Relaxed structures: I4/mmm XeF2(101) on R-3m Ba3Nb2O8(01-12)

6 cells of XeF2(101) on 2 of Ba3Nb2O8(01-12), with [10-1] along [01-1-1]; the film is strained by −2.6% and −2.8% in the plane and +2.5% along its normal. The learned potential PET-MAD placed the film on the substrate, for up to three pairs of terminations. DFT then relaxed up to 6 Å on each side of the interface, with the rest of the substrate held and the rest of the film rigid, and the same atoms of each slab alone.

The interface (24 Ba, 72 F, 16 Nb, 64 O and 36 Xe atoms), relaxed in r2SCAN+rVV10:
212
Lattice="0 7.9162 0 -12.0121 0 0 0 0 56" pbc="T T F"
O -6.554 5.894 7.484
O -0.548 5.894 7.484
Ba -8.877 4.947 8.061
Ba -2.871 4.947 8.061
O -6.55 0.85 8.452
O -0.544 0.85 8.452
Nb -6.055 7.051 8.818
Nb -0.049 7.051 8.818
O -10.221 6.821 9.286
O -4.215 6.821 9.286
O -10.353 3.398 9.65
O -4.347 3.398 9.65
O -7.542 3.591 9.782
O -1.536 3.591 9.782
Ba -8.752 1.135 9.928
Ba -2.746 1.135 9.928
O -7.221 6.671 10.229
O -1.215 6.671 10.229
Nb -11.928 3.256 10.633
Nb -5.923 3.256 10.633
O -6.07 1.651 11.531
O -0.064 1.651 11.531
Ba -8.991 5.156 11.676
Ba -2.985 5.156 11.676
O -11.775 4.549 11.949
O -5.769 4.549 11.949
O -9.079 7.822 12.286
O -3.073 7.822 12.286
Ba -6.01 7.215 12.641
Ba -0.004 7.215 12.641
O -8.968 2.883 12.841
O -2.962 2.883 12.841
Nb -9.009 1.216 13.607
Nb -3.003 1.216 13.607
O -10.517 5.683 14.319
O -7.501 5.683 14.319
O -4.511 5.683 14.319
O -1.495 5.683 14.319
Ba -6.006 3.359 14.491
Ba 0 3.359 14.491
O -10.517 1.036 14.663
O -7.501 1.036 14.663
O -4.511 1.036 14.663
O -1.495 1.036 14.663
Nb -9.009 5.503 15.375
Nb -3.003 5.503 15.375
O -9.009 3.849 16.181
O -3.003 3.849 16.181
Ba -6.006 7.45 16.355
Ba 0 7.45 16.355
O -9.009 6.827 16.667
O -3.003 6.827 16.667
O -6.006 2.17 16.991
O 0 2.17 16.991
Ba -9.009 1.547 17.302
Ba -3.003 1.547 17.302
O -6.006 5.148 17.477
O 0 5.148 17.477
Nb -6.006 3.494 18.282
Nb 0 3.494 18.282
O -10.504 0.045 18.994
O -7.514 0.045 18.994
O -4.498 0.045 18.994
O -1.508 0.045 18.994
Ba -9.009 5.638 19.166
Ba -3.003 5.638 19.166
O -10.504 3.314 19.339
O -7.514 3.314 19.339
O -4.498 3.314 19.339
O -1.508 3.314 19.339
Nb -6.006 7.781 20.051
Nb 0 7.781 20.051
O -6.027 6.115 20.811
O -0.006 6.094 20.753
Ba -8.997 1.774 21.016
Ba -3.01 1.83 21.017
O -11.913 1.158 21.399
O -5.961 1.184 21.358
O -9.236 4.445 21.724
O -3.177 4.469 21.688
Ba -6.026 3.844 21.999
Ba -11.982 3.863 21.974
O -2.89 7.394 22.025
O -8.853 7.342 22.157
Nb -3.054 5.813 22.948
Nb -9.074 5.735 23.043
O -7.792 2.335 23.425
O -1.695 2.41 23.519
Ba -6.329 7.874 23.721
Ba -0.183 0.048 23.811
O -1.446 5.552 23.834
O -7.473 5.381 23.91
O -4.641 5.714 23.912
O -10.656 5.655 24.023
O -4.752 2.189 24.112
O -10.72 2.392 24.369
Nb -2.997 2.016 24.796
Nb -8.915 2.092 24.875
O -8.646 0.318 25.227
O -2.479 0.35 25.327
Ba -5.834 4.204 25.619
Ba -0.264 4.152 25.558
O -2.814 3.317 26.088
O -8.206 3.091 26.267
F -6.61 6.713 26.685
F -10.786 2.497 27.542
F -3.963 5.742 27.641
F -11.934 5.978 27.581
F -5.574 2.128 27.754
Xe -7.782 7.806 27.977
F -1.749 1.715 28.155
Xe -9.828 3.858 28.715
Xe -3.916 7.451 28.714
Xe -11.764 7.581 28.859
Xe -1.85 3.495 29.035
Xe -5.825 3.588 29.133
F -8.754 0.945 29.398
F -3.923 1.185 29.883
F -9.088 5.349 29.856
F -1.871 5.294 29.977
F -11.659 1.231 30.069
F -5.975 5.177 30.325
F -1.818 7.655 31.526
F -11.82 3.687 31.551
F -3.83 3.67 31.579
F -5.875 7.637 31.558
F -7.871 3.601 31.671
F -9.888 7.568 31.671
Xe -1.835 1.413 32.637
Xe -9.863 1.379 32.683
Xe -5.856 1.396 32.662
Xe -7.866 5.338 32.701
Xe -11.847 5.368 32.656
Xe -3.827 5.37 32.666
F -9.851 3.101 33.743
F -5.847 3.101 33.743
F -1.843 3.101 33.743
F -11.853 7.059 33.743
F -7.849 7.059 33.743
F -3.845 7.059 33.743
F -11.853 1.605 35.251
F -7.849 1.605 35.251
F -3.845 1.605 35.251
F -9.851 5.563 35.251
F -5.847 5.563 35.251
F -1.843 5.563 35.251
Xe -11.853 3.322 36.317
Xe -7.849 3.322 36.317
Xe -3.845 3.322 36.317
Xe -9.851 7.28 36.317
Xe -5.847 7.28 36.317
Xe -1.843 7.28 36.317
F -9.851 1.081 37.383
F -5.847 1.081 37.383
F -1.843 1.081 37.383
F -11.853 5.04 37.383
F -7.849 5.04 37.383
F -3.845 5.04 37.383
F -9.851 3.544 38.89
F -5.847 3.544 38.89
F -1.843 3.544 38.89
F -11.853 7.502 38.89
F -7.849 7.502 38.89
F -3.845 7.502 38.89
Xe -11.853 1.302 39.957
Xe -7.849 1.302 39.957
Xe -3.845 1.302 39.957
Xe -9.851 5.261 39.957
Xe -5.847 5.261 39.957
Xe -1.843 5.261 39.957
F -11.853 3.02 41.023
F -7.849 3.02 41.023
F -3.845 3.02 41.023
F -9.851 6.978 41.023
F -5.847 6.978 41.023
F -1.843 6.978 41.023
F -9.851 1.524 42.53
F -5.847 1.524 42.53
F -1.843 1.524 42.53
F -11.853 5.482 42.53
F -7.849 5.482 42.53
F -3.845 5.482 42.53
Xe -9.856 3.224 43.63
Xe -5.852 3.224 43.63
Xe -1.848 3.224 43.63
Xe -11.858 7.182 43.63
Xe -7.854 7.182 43.63
Xe -3.85 7.182 43.63
F -11.859 0.965 44.736
F -7.855 0.965 44.736
F -3.851 0.965 44.736
F -9.857 4.923 44.736
F -5.853 4.923 44.736
F -1.849 4.923 44.736
F -11.868 3.346 46.251
F -7.864 3.346 46.251
F -3.86 3.346 46.251
F -9.866 7.304 46.251
F -5.862 7.304 46.251
F -1.858 7.304 46.251
Xe -9.873 1.105 47.335
Xe -5.869 1.105 47.335
Xe -1.865 1.105 47.335
Xe -11.875 5.063 47.335
Xe -7.871 5.063 47.335
Xe -3.867 5.063 47.335
F -9.878 2.799 48.438
F -5.874 2.799 48.438
F -1.87 2.799 48.438
F -11.88 6.757 48.438
F -7.876 6.757 48.438
F -3.872 6.757 48.438

The strained slab of I4/mmm XeF2(101) alone (72 F and 36 Xe atoms), relaxed in r2SCAN+rVV10:
108
Lattice="0 7.9162 0 -12.0121 0 0 0 0 34.56" pbc="T T F"
F -9.857 1.748 7.047
F -7.854 5.709 7.048
F -1.848 1.743 7.05
F -5.86 1.751 7.052
F -11.854 5.707 7.053
F -3.852 5.703 7.058
Xe -1.849 3.444 8.108
Xe -9.855 3.453 8.107
Xe -5.857 3.454 8.109
Xe -11.853 7.409 8.112
Xe -7.853 7.414 8.105
Xe -3.853 7.407 8.11
F -11.852 1.204 9.176
F -7.852 1.205 9.169
F -3.85 1.205 9.171
F -9.857 5.159 9.171
F -5.856 5.164 9.17
F -1.85 5.156 9.171
F -11.862 3.635 10.712
F -7.859 3.635 10.713
F -3.853 3.635 10.724
F -9.857 7.6 10.71
F -5.865 7.59 10.721
F -1.851 7.593 10.716
Xe -9.859 1.375 11.803
Xe -5.856 1.37 11.805
Xe -1.848 1.37 11.803
Xe -11.858 5.331 11.799
Xe -7.855 5.33 11.803
Xe -3.853 5.329 11.807
F -9.856 3.062 12.892
F -5.852 3.062 12.892
F -1.848 3.062 12.892
F -11.858 7.02 12.892
F -7.854 7.02 12.892
F -3.85 7.02 12.892
F -11.858 1.567 14.399
F -7.854 1.567 14.399
F -3.849 1.567 14.399
F -9.856 5.525 14.399
F -5.851 5.525 14.399
F -1.847 5.525 14.399
Xe -11.858 3.283 15.466
Xe -7.854 3.283 15.466
Xe -3.85 3.283 15.466
Xe -9.856 7.241 15.466
Xe -5.852 7.241 15.466
Xe -1.848 7.241 15.466
F -9.856 1.043 16.532
F -5.852 1.043 16.532
F -1.848 1.043 16.532
F -11.858 5.001 16.532
F -7.854 5.001 16.532
F -3.85 5.001 16.532
F -9.856 3.505 18.039
F -5.851 3.505 18.039
F -1.847 3.505 18.039
F -11.858 7.463 18.039
F -7.854 7.463 18.039
F -3.849 7.463 18.039
Xe -11.858 1.264 19.105
Xe -7.854 1.264 19.105
Xe -3.85 1.264 19.105
Xe -9.856 5.222 19.105
Xe -5.852 5.222 19.105
Xe -1.848 5.222 19.105
F -11.858 2.982 20.171
F -7.854 2.982 20.171
F -3.85 2.982 20.171
F -9.856 6.94 20.171
F -5.852 6.94 20.171
F -1.848 6.94 20.171
F -9.856 1.486 21.679
F -5.851 1.486 21.679
F -1.847 1.486 21.679
F -11.858 5.444 21.679
F -7.854 5.444 21.679
F -3.849 5.444 21.679
Xe -9.861 3.186 22.778
Xe -5.856 3.186 22.778
Xe -1.852 3.186 22.778
Xe -11.863 7.144 22.778
Xe -7.859 7.144 22.778
Xe -3.854 7.144 22.778
F -11.864 0.927 23.885
F -7.86 0.927 23.885
F -3.856 0.927 23.885
F -9.862 4.885 23.885
F -5.858 4.885 23.885
F -1.853 4.885 23.885
F -11.873 3.308 25.4
F -7.869 3.308 25.4
F -3.865 3.308 25.4
F -9.871 7.266 25.4
F -5.867 7.266 25.4
F -1.863 7.266 25.4
Xe -9.878 1.067 26.484
Xe -5.874 1.067 26.484
Xe -1.87 1.067 26.484
Xe -11.88 5.025 26.484
Xe -7.876 5.025 26.484
Xe -3.872 5.025 26.484
F -9.883 2.76 27.587
F -5.879 2.76 27.587
F -1.875 2.76 27.587
F -11.885 6.718 27.587
F -7.881 6.718 27.587
F -3.877 6.718 27.587
